Relaxed structures: Fm-3m DyH2(111) on P4/nmm CaHCl(001)

6 cells of DyH2(111) on 5 of CaHCl(001), with [10-1] along [100]; the film is strained by +4.2% and +0.3% in the plane and −0.5% along its normal. The learned potential PET-MAD placed the film on the substrate, for up to three pairs of terminations. DFT then relaxed up to 6 Å on each side of the interface, with the rest of the substrate held and the rest of the film rigid, and the same atoms of each slab alone.

The interface (30 Ca, 30 Cl, 24 Dy and 78 H atoms), relaxed in r2SCAN+rVV10:
162
Lattice="3.8077 0 0 0 19.0387 0 0 0 44.8" pbc="T T F"
Cl 1.905 0.006 6.699
Cl 1.905 3.813 6.699
Cl 1.905 7.621 6.699
Cl 1.905 11.429 6.699
Cl 1.905 15.237 6.699
Ca 0.002 1.907 7.847
Ca 0.002 5.715 7.847
Ca 0.002 9.522 7.847
Ca 0.002 13.33 7.847
Ca 0.002 17.138 7.847
H 3.806 0.002 9.157
H 1.902 1.907 9.156
H 3.806 3.809 9.157
H 1.902 5.715 9.156
H 3.806 7.617 9.157
H 1.902 9.523 9.156
H 3.806 11.425 9.157
H 1.902 13.33 9.156
H 3.806 15.233 9.157
H 1.902 17.138 9.156
Ca 1.901 0.003 10.468
Ca 1.901 3.811 10.468
Ca 1.901 7.618 10.468
Ca 1.901 11.426 10.468
Ca 1.901 15.234 10.468
Cl 0 1.904 11.527
Cl 0 5.712 11.527
Cl 0 9.519 11.527
Cl 0 13.327 11.527
Cl 0 17.135 11.527
Cl 1.904 0 13.571
Cl 1.904 3.808 13.571
Cl 1.904 7.615 13.571
Cl 1.904 11.423 13.571
Cl 1.904 15.231 13.571
Ca 0 1.904 14.631
Ca 0 5.712 14.631
Ca 0 9.519 14.631
Ca 0 13.327 14.631
Ca 0 17.135 14.631
H 0 0 15.953
H 1.904 1.904 15.953
H 0 3.808 15.953
H 1.904 5.712 15.953
H 0 7.615 15.953
H 1.904 9.519 15.953
H 0 11.423 15.953
H 1.904 13.327 15.953
H 0 15.231 15.953
H 1.904 17.135 15.953
Ca 1.904 0 17.276
Ca 1.904 3.808 17.276
Ca 1.904 7.615 17.276
Ca 1.904 11.423 17.276
Ca 1.904 15.231 17.276
Cl 0 1.904 18.335
Cl 0 5.712 18.335
Cl 0 9.519 18.335
Cl 0 13.327 18.335
Cl 0 17.135 18.335
Cl 1.904 0 20.379
Cl 1.904 3.808 20.379
Cl 1.904 7.615 20.379
Cl 1.904 11.423 20.379
Cl 1.904 15.231 20.379
Ca 0.014 1.901 21.432
Ca 3.791 5.727 21.431
Ca 0.011 9.53 21.435
Ca 3.802 13.32 21.427
Ca 0.006 17.119 21.428
H 1.935 1.899 22.732
H 1.86 5.723 22.744
H 1.938 9.533 22.749
H 0.007 11.431 22.744
H 1.884 13.324 22.747
H 3.806 15.207 22.74
H 1.913 17.118 22.739
H 0.016 19.016 22.741
H 3.806 3.824 22.751
H 3.798 7.639 22.751
Ca 1.905 3.816 24.025
Ca 1.903 15.21 24.049
Ca 1.924 19.013 24.028
Ca 1.885 7.643 24.057
Ca 1.914 11.437 24.063
Cl 0.113 1.878 25.117
Cl 3.627 5.778 25.175
Cl 0.163 9.584 25.188
Cl 3.711 13.304 25.195
Cl 0.015 17.062 25.157
H 1.118 11.791 27.471
H 2.857 15.085 27.512
H 1.103 5.391 27.65
H 2.85 8.546 27.569
H 1.101 18.297 27.577
H 2.866 2.344 27.697
Dy 1 9.652 28.302
Dy 2.964 12.893 28.287
Dy 2.956 6.461 28.373
Dy 1.002 16.107 28.368
Dy 2.954 0.224 28.461
Dy 1.012 3.333 28.488
H 2.919 10.734 28.922
H 1.049 13.936 28.926
H 1.041 7.528 28.978
H 2.917 17.112 28.994
H 1.044 1.211 29.063
H 2.924 4.362 29.057
H 2.936 6.518 30.541
H 1.03 9.689 30.484
H 2.939 12.864 30.471
H 1.033 16.037 30.522
H 2.934 0.171 30.594
H 1.035 3.348 30.618
Dy 1.032 7.557 31.245
Dy 2.937 10.731 31.219
Dy 1.035 13.899 31.226
Dy 1.032 1.205 31.297
Dy 2.939 4.386 31.289
Dy 2.937 17.069 31.264
H 2.937 2.238 32.021
H 1.033 5.422 32.009
H 2.937 8.589 31.989
H 1.032 11.751 31.98
H 2.938 14.915 31.991
H 1.032 18.088 32.009
H 1.034 1.202 33.486
H 2.938 4.375 33.486
H 1.034 7.548 33.486
H 2.938 10.721 33.486
H 1.034 13.894 33.486
H 2.938 17.068 33.486
Dy 2.937 2.239 34.216
Dy 1.033 5.412 34.216
Dy 2.937 8.585 34.216
Dy 1.033 11.758 34.216
Dy 2.937 14.931 34.216
Dy 1.033 18.104 34.216
H 2.939 0.106 34.964
H 1.035 3.279 34.964
H 2.939 6.452 34.964
H 1.035 9.625 34.964
H 2.939 12.799 34.964
H 1.035 15.972 34.964
H 2.949 2.233 36.518
H 1.045 5.407 36.518
H 2.949 8.58 36.518
H 1.045 11.753 36.518
H 2.949 14.926 36.518
H 1.045 18.099 36.518
Dy 2.951 0.096 37.156
Dy 1.047 3.269 37.156
Dy 2.951 6.442 37.156
Dy 1.047 9.615 37.156
Dy 2.951 12.788 37.156
Dy 1.047 15.961 37.156
H 1.048 1.148 38.062
H 2.952 4.321 38.062
H 1.048 7.494 38.062
H 2.952 10.668 38.062
H 1.048 13.841 38.062
H 2.952 17.014 38.062

The strained slab of Fm-3m DyH2(111) alone (24 Dy and 48 H atoms), relaxed in r2SCAN+rVV10:
72
Lattice="3.8077 0 0 0 19.0387 0 0 0 24" pbc="T T F"
H 2.949 2.31 6.748
H 1.045 5.483 6.748
H 2.949 8.656 6.748
H 1.045 11.829 6.748
H 2.949 15.002 6.748
H 1.045 18.175 6.748
Dy 2.949 0.182 7.663
Dy 1.045 3.355 7.663
Dy 2.949 6.528 7.663
Dy 1.045 9.701 7.663
Dy 2.949 12.874 7.663
Dy 1.045 16.047 7.663
H 1.045 1.215 8.252
H 2.949 4.388 8.252
H 1.045 7.561 8.252
H 2.949 10.734 8.252
H 1.045 13.907 8.252
H 2.949 17.08 8.252
H 2.951 0.173 9.812
H 1.047 3.346 9.812
H 2.951 6.519 9.812
H 1.047 9.692 9.812
H 2.951 12.866 9.812
H 1.047 16.039 9.812
Dy 1.048 1.208 10.524
Dy 2.951 4.381 10.524
Dy 1.048 7.554 10.524
Dy 2.951 10.727 10.524
Dy 1.048 13.9 10.524
Dy 2.951 17.073 10.524
H 2.951 2.234 11.274
H 1.047 5.407 11.274
H 2.951 8.58 11.274
H 1.047 11.753 11.274
H 2.951 14.926 11.274
H 1.047 18.1 11.274
H 1.05 1.202 12.758
H 2.954 4.375 12.758
H 1.05 7.548 12.758
H 2.954 10.721 12.758
H 1.05 13.894 12.758
H 2.954 17.067 12.758
Dy 2.954 2.239 13.488
Dy 1.05 5.412 13.488
Dy 2.954 8.585 13.488
Dy 1.05 11.758 13.488
Dy 2.954 14.931 13.488
Dy 1.05 18.104 13.488
H 2.955 0.106 14.236
H 1.051 3.279 14.236
H 2.955 6.452 14.236
H 1.051 9.625 14.236
H 2.955 12.798 14.236
H 1.051 15.972 14.236
H 2.965 2.233 15.79
H 1.061 5.406 15.79
H 2.965 8.58 15.79
H 1.061 11.753 15.79
H 2.965 14.926 15.79
H 1.061 18.099 15.79
Dy 2.967 0.096 16.428
Dy 1.063 3.269 16.428
Dy 2.967 6.442 16.428
Dy 1.063 9.615 16.428
Dy 2.967 12.788 16.428
Dy 1.063 15.961 16.428
H 1.065 1.148 17.334
H 2.969 4.321 17.334
H 1.065 7.494 17.334
H 2.969 10.667 17.334
H 1.065 13.841 17.334
H 2.969 17.014 17.334
